Relaxed structures from a DFT study of these cases:
- solid Ti(C11H20N3)(iPr-guan)(NMe2)2 (C11H20N3 has SMILES CC(C)(C)n1ccn(C(C)(C)C)c1=[N-]); molecular crystal, 4 formula units per primitive cell
- gaseous Ti(C11H20N3)(iPr-guan)(NMe2)2 (C11H20N3 has SMILES CC(C)(C)n1ccn(C(C)(C)C)c1=[N-]); 4 formula units per primitive cell

They can include metastable forms, forms that only their symmetry keeps from distorting, and reference structures, such as a clean host or a free molecule. Many lattices were held, and may come from another functional.

The crystal (TiC24H52N8), relaxed in rev-vdW-DF2 with the lattice free:
{"group": "P2_12_12_1", "cell": {"a": 11.248, "b": 14.303, "c": 17.963}, "sites": [["C", "4a", 0.0055, 0.2926, 0.9158], ["C", "4a", 0.0097, 0.4637, 0.1585], ["C", "4a", 0.0126, 0.7339, 0.0914], ["C", "4a", 0.0152, 0.3455, 0.5999], ["C", "4a", 0.0152, 0.0174, 0.877], ["C", "4a", 0.0321, 0.9671, 0.5736], ["C", "4a", 0.0412, 0.8928, 0.7348], ["C", "4a", 0.0544, 0.6483, 0.3565], ["C", "4a", 0.0737, 0.9205, 0.8751], ["C", "4a", 0.0846, 0.872, 0.5956], ["C", "4a", 0.1155, 0.6237, 0.791], ["C", "4a", 0.1341, 0.4728, 0.1241], ["C", "4a", 0.1594, 0.649, 0.0154], ["C", "4a", 0.1671, 0.6369, 0.1522], ["C", "4a", 0.1811, 0.9207, 0.9277], ["C", "4a", 0.1829, 0.3831, 0.3304], ["C", "4a", 0.1945, 0.8535, 0.5474], ["C", "4a", 0.1951, 0.7914, 0.2126], ["C", "4a", 0.1997, 0.3797, 0.1264], ["C", "4a", 0.2, 0.5783, 0.4334], ["C", "4a", 0.2323, 0.8864, 0.7768], ["C", "4a", 0.2354, 0.1639, 0.6482], ["C", "4a", 0.2354, 0.8725, 0.702], ["C", "4a", 0.2483, 0.1771, 0.7859], ["H", "4a", 0.0029, 0.9642, 0.5151], ["H", "4a", 0.0084, 0.5346, 0.565], ["H", "4a", 0.0159, 0.445, 0.2179], ["H", "4a", 0.0161, 0.1015, 0.1204], ["H", "4a", 0.0281, 0.7765, 0.9032], ["H", "4a", 0.0282, 0.2325, 0.3531], ["H", "4a", 0.0291, 0.2879, 0.9753], ["H", "4a", 0.0291, 0.668, 0.2993], ["H", "4a", 0.0336, 0.7253, 0.6013], ["H", "4a", 0.0379, 0.5831, 0.7725], ["H", "4a", 0.0388, 0.0304, 0.346], ["H", "4a", 0.0408, 0.8067, 0.0792], ["H", "4a", 0.0429, 0.9092, 0.3699], ["H", "4a", 0.0441, 0.4851, 0.8909], ["H", "4a", 0.0493, 0.3635, 0.5441], ["H", "4a", 0.0524, 0.7129, 0.3914], ["H", "4a", 0.0559, 0.2147, 0.4501], ["H", "4a", 0.0665, 0.5179, 0.6564], ["H", "4a", 0.0767, 0.0712, 0.8563], ["H", "4a", 0.0868, 0.3049, 0.8834], ["H", "4a", 0.0902, 0.3418, 0.6388], ["H", "4a", 0.0919, 0.6586, 0.8443], ["H", "4a", 0.0926, 0.6212, 0.9761], ["H", "4a", 0.0999, 0.0223, 0.5787], ["H", "4a", 0.1029, 0.8193, 0.2112], ["H", "4a", 0.1066, 0.4292, 0.3423], ["H", "4a", 0.1223, 0.491, 0.0648], ["H", "4a", 0.1309, 0.6809, 0.7501], ["H", "4a", 0.1314, 0.5324, 0.4597], ["H", "4a", 0.1402, 0.1812, 0.6529], ["H", "4a", 0.1476, 0.3267, 0.096], ["H", "4a", 0.1486, 0.9339, 0.9846], ["H", "4a", 0.1524, 0.3275, 0.2914], ["H", "4a", 0.1549, 0.2005, 0.7877], ["H", "4a", 0.1661, 0.851, 0.4887], ["H", "4a", 0.1885, 0.1406, 0.1667], ["H", "4a", 0.1947, 0.1129, 0.3159], ["H", "4a", 0.1956, 0.7145, 0.9913], ["H", "4a", 0.2056, 0.7928, 0.3343], ["H", "4a", 0.2073, 0.6413, 0.4695], ["H", "4a", 0.2079, 0.3465, 0.3828], ["H", "4a", 0.2119, 0.3556, 0.1839], ["H", "4a", 0.2123, 0.6146, 0.6001], ["H", "4a", 0.2147, 0.459, 0.9354], ["H", "4a", 0.2277, 0.8529, 0.928], ["H", "4a", 0.2329, 0.5988, 0.0202], ["H", "4a", 0.2335, 0.8132, 0.0931], ["H", "4a", 0.2365, 0.7861, 0.5606], ["H", "4a", 0.2388, 0.0904, 0.0525], ["H", "4a", 0.2446, 0.0872, 0.6514], ["H", "4a", 0.2451, 0.9764, 0.9137], ["H", "4a", 0.2492, 0.8998, 0.2899], ["N", "4a", 0.0733, 0.4015, 0.7677], ["N", "4a", 0.1082, 0.6664, 0.0881], ["N", "4a", 0.1148, 0.899, 0.7979], ["N", "4a", 0.1198, 0.8759, 0.6756], ["N", "4a", 0.1688, 0.6026, 0.3578], ["N", "4a", 0.1923, 0.6893, 0.211], ["N", "4a", 0.2027, 0.5469, 0.1609], ["N", "4a", 0.2184, 0.5637, 0.8007], ["Ti", "4a", 0.2324, 0.4314, 0.7705]]}

A free molecule (24 C, 52 H, 8 N and 1 Ti atoms), relaxed in rev-vdW-DF2:
85
pbc="F F F"
H -4.747 0.094 -2.531
H -3.923 2.623 -3.052
H 1.767 -0.836 4.354
H 1.725 -2.518 4.937
H 0.288 -1.474 5.143
H -0.812 -3.49 3.818
H 0.724 -4.288 3.367
H -0.361 -3.633 2.096
H 2.321 2.518 -1.431
H 3.809 2.752 -0.47
H 2.347 3.692 -0.078
H 2.614 2.802 2.243
H 3.988 1.799 1.716
H 2.564 1.029 2.481
H 1.743 -1.611 -3.287
H 1.789 0.09 -3.807
H 0.354 -0.539 -2.939
H 3.943 0.223 -0.913
H 3.795 0.528 -2.673
H 3.914 -1.143 -2.072
H 0.949 -3.809 -0.969
H 2.653 -4.323 -0.811
H 2.256 -2.701 -1.45
H 3.794 -1.67 0.416
H 4.133 -3.314 1.026
H 3.45 -2.079 2.119
H 0.298 2.615 2.294
H -1.118 2.671 3.387
H -1.283 2.03 1.724
H -2.331 0.015 2.682
H -2.059 0.517 4.369
H -1.466 -1.064 3.801
H -4.191 -3.165 -1.158
H -4.321 -2.146 -2.608
H -5.03 -1.603 -1.052
H -1.771 -2.211 -2.889
H -0.724 -1.914 -1.463
H -1.779 -3.349 -1.512
H -1.742 -1.078 0.707
H -2.713 -2.579 0.756
H -3.525 -0.992 0.878
H -2.363 4.001 -3.888
H -2.942 4.597 -2.298
H -1.402 5.177 -2.968
H 0.606 3.667 -3.169
H -0.397 2.462 -4.027
H 0.512 1.988 -2.561
H -0.197 4.603 -0.914
H -0.24 2.945 -0.252
H -1.701 3.973 -0.182
H 1.717 -3.705 1.385
H 0.329 0.78 4.006
N -0.606 0.544 -0.784
C -3.808 0.565 -2.277
C -3.396 1.832 -2.536
C -1.719 0.796 -1.386
N -2.801 -0.083 -1.58
N -2.129 1.993 -1.998
N 0.691 -2.171 3.156
N 2.269 1.638 0.484
N 2.039 -0.184 -1.72
N 1.068 -1.774 0.814
N 0.437 -0.033 2.057
C 1.127 -1.721 4.461
C 0.036 -3.462 3.105
C 2.7 2.691 -0.414
C 2.878 1.82 1.787
C 1.45 -0.581 -2.986
C 3.484 -0.143 -1.843
C 1.966 -3.468 -0.719
C 3.432 -2.465 1.087
C -0.617 2.087 2.599
C -1.612 -0.014 3.513
C -4.18 -2.126 -1.517
C -1.701 -2.287 -1.792
C -2.692 -1.535 0.404
C -2.054 4.297 -2.874
C -0.057 2.799 -3.034
C -0.821 3.704 -0.789
C 2.011 -2.894 0.694
C -0.302 0.676 3.099
C -2.838 -1.501 -1.122
C -1.262 3.193 -2.167
C 0.715 -1.33 2.046
Ti 1.049 0.179 -0.048

A free molecule (24 C, 52 H, 8 N and 1 Ti atoms), relaxed in rev-vdW-DF2:
85
pbc="F F F"
H 1.601 -1.551 -5.098
H 0.926 1.072 -5.131
H 1.611 2.59 3.716
H 0.677 4.097 3.885
H 2.046 4.024 2.738
H 0.157 4.769 1.049
H -1.151 4.566 2.249
H -1.15 3.584 0.747
H 0.782 -0.954 3.521
H 1.749 -2.445 3.314
H 0.103 -2.546 3.994
H -0.489 -4.144 2.301
H 1.092 -4.034 1.483
H -0.412 -3.687 0.576
H -3.921 -0.827 -0.663
H -3.226 -2.357 -1.249
H -2.378 -0.812 -1.569
H -3.925 -1.831 1.636
H -2.384 -2.478 2.279
H -3.225 -3.307 0.929
H -3.453 2.175 0.507
H -4.451 1.874 1.959
H -3.741 0.506 1.054
H -2.637 -0.319 3.273
H -3.333 1.079 4.141
H -1.568 0.799 4.161
H 3.22 -0.483 2.972
H 2.83 1.041 3.793
H 4.303 0.922 2.794
H 2.578 0.571 -0.529
H 2.969 -0.784 0.549
H 4.15 0.537 0.325
H 1.832 -4.708 -3.412
H 2.702 -3.299 -4.056
H 1.046 -3.682 -4.631
H 1.698 -2.356 -0.55
H 2.217 -3.974 -1.098
H 3.07 -2.517 -1.684
H -0.72 -2.828 -1.431
H -0.175 -4.459 -1.924
H -0.925 -3.368 -3.124
H 1.021 3.127 -4.235
H -0.659 2.668 -4.666
H -0.356 3.999 -3.528
H 0.561 3.624 -1.264
H 1.911 2.647 -1.906
H 0.826 1.963 -0.656
H -1.87 3.003 -1.911
H -1.57 1.383 -1.223
H -2.161 1.552 -2.909
H -2.177 2.634 2.605
H 2.607 2.126 1.455
N 0.117 -0.471 -0.961
C 1.205 -0.944 -4.296
C 0.866 0.369 -4.313
C 0.458 -0.411 -2.204
N 0.969 -1.435 -3.022
N 0.406 0.714 -3.051
N 0.274 2.987 2.156
N 0.169 -2.162 1.909
N -2.206 -1.518 0.411
N -1.137 1.161 1.514
N 1.047 0.727 1.739
C 1.206 3.444 3.165
C -0.513 4.026 1.523
C 0.724 -2.014 3.239
C 0.086 -3.562 1.546
C -2.96 -1.365 -0.82
C -2.963 -2.315 1.358
C -3.566 1.535 1.397
C -2.475 0.737 3.538
C 3.249 0.613 2.87
C 3.077 0.303 0.411
C 1.711 -3.67 -3.754
C 2.086 -2.925 -1.404
C -0.263 -3.409 -2.243
C -0.003 3.009 -3.85
C 0.871 2.605 -1.544
C -1.507 1.988 -2.137
C -2.316 1.59 2.27
C 2.47 1.037 1.613
C 1.124 -2.854 -2.598
C -0.058 2.068 -2.641
C 0.091 1.643 1.834
Ti -0.464 -0.68 0.786
